Relaxed surfaces of Ti5TaC6 (C2/m)

Miller indices refer to the conventional cell with roughly a = 5.3 Å, b = 9.3 Å, c = 5.3 Å, beta = 109.5°. A slab's termination, or an adsorbate's site, needn't be the most stable one. Unless it was free, the lattice is the bulk crystal's, which may come from another functional.

A (10-1) slab (30 C, 5 Ta and 25 Ti atoms), relaxed in r2SCAN:
60
Lattice="6.1557 0 0 0 9.2329 0 0 0 23.6209" pbc="T T F"
C 3.08 0 7.441
C 6.155 0 7.439
C 0.005 3.073 7.432
C 3.074 3.074 7.43
C 0.005 6.16 7.432
C 3.074 6.159 7.43
Ti 1.532 1.54 7.549
Ti 1.532 7.693 7.549
Ti 4.624 1.534 7.551
Ti 1.539 4.616 7.561
Ta 4.616 4.616 7.567
Ti 4.624 7.699 7.551
C 1.531 1.547 9.621
C 4.625 1.544 9.624
C 1.54 4.616 9.617
C 4.615 4.616 9.616
C 1.531 7.686 9.621
C 4.625 7.688 9.624
Ta 3.079 0 9.66
Ti 6.155 0 9.663
Ti 0.004 3.061 9.67
Ti 3.073 3.072 9.669
Ti 0.004 6.171 9.67
Ti 3.073 6.161 9.669
C 0.002 0 11.799
C 3.075 0 11.822
Ti 1.539 1.533 11.81
Ti 4.616 1.546 11.81
C 3.087 3.071 11.811
C 6.146 3.071 11.81
Ta 1.539 4.616 11.81
Ti 4.616 4.616 11.81
C 3.087 6.162 11.811
C 6.146 6.162 11.81
Ti 1.539 7.7 11.81
Ti 4.616 7.687 11.81
Ti 3.078 0 13.958
Ta 6.154 0 13.961
C 1.546 1.547 14
C 4.608 1.544 13.997
Ti 0.004 3.072 13.951
Ti 3.073 3.061 13.951
C 1.537 4.616 14.004
C 4.618 4.616 14.005
Ti 0.004 6.161 13.951
Ti 3.073 6.171 13.951
C 1.546 7.686 14
C 4.608 7.688 13.997
Ti 1.545 1.54 16.072
Ti 4.609 1.534 16.07
Ti 1.538 4.616 16.06
Ta 4.616 4.616 16.054
Ti 1.545 7.693 16.072
Ti 4.609 7.699 16.07
C 3.078 0 16.182
C 6.153 0 16.18
C 0.003 3.074 16.19
C 3.072 3.073 16.189
C 0.003 6.159 16.19
C 3.072 6.16 16.189

A (131) slab (30 C, 5 Ta and 25 Ti atoms), relaxed in r2SCAN:
60
Lattice="6.8818 0 0 2.7523 8.2591 0 0 0 23.6246" pbc="T T F"
C 4.82 0.69 7.445
C 0.689 2.066 7.45
C 3.438 3.436 7.433
C 6.2 4.814 7.436
C 8.94 6.196 7.435
C 4.817 7.578 7.428
Ti 0.007 0.007 7.554
Ti 2.744 1.381 7.551
Ti 5.513 2.753 7.558
Ti 8.252 4.123 7.56
Ta 4.127 5.506 7.565
Ti 6.885 6.88 7.555
C 2.742 1.381 9.624
C 5.508 2.762 9.628
C 8.255 4.129 9.618
C 4.128 5.506 9.616
C 6.882 6.873 9.624
C 2.763 8.258 9.627
Ta 4.819 0.69 9.662
Ti 0.694 2.063 9.66
Ti 3.439 3.433 9.67
Ti 6.2 4.813 9.671
Ti 8.938 6.198 9.67
Ti 4.811 7.582 9.676
Ti 0 0 11.812
C 4.818 0.689 11.826
Ti 2.753 1.376 11.816
C 0.686 2.056 11.815
Ti 5.499 2.755 11.821
C 3.452 3.438 11.812
Ta 1.376 4.13 11.812
C 6.182 4.821 11.812
Ti 4.135 5.504 11.804
C 2.067 6.204 11.81
Ti 6.881 6.883 11.809
C 4.816 7.57 11.798
Ti 4.823 0.677 13.949
C 6.871 0.001 13.998
C 2.752 1.386 14.001
Ti 0.696 2.062 13.954
C 5.506 2.753 14.008
Ti 3.434 3.446 13.954
C 1.379 4.13 14.007
Ti 6.195 4.826 13.955
C 4.126 5.497 13.997
Ti 8.94 6.196 13.965
C 6.892 6.878 14
Ta 4.815 7.569 13.963
Ti 2.749 1.38 16.069
Ta 5.507 2.753 16.059
Ti 1.382 4.136 16.065
Ti 4.121 5.506 16.067
Ti 6.891 6.878 16.073
Ti 9.627 8.252 16.071
C 4.817 0.681 16.196
C 0.694 2.063 16.19
C 3.434 3.445 16.189
C 6.196 4.823 16.192
C 2.064 6.193 16.175
C 4.814 7.57 16.179
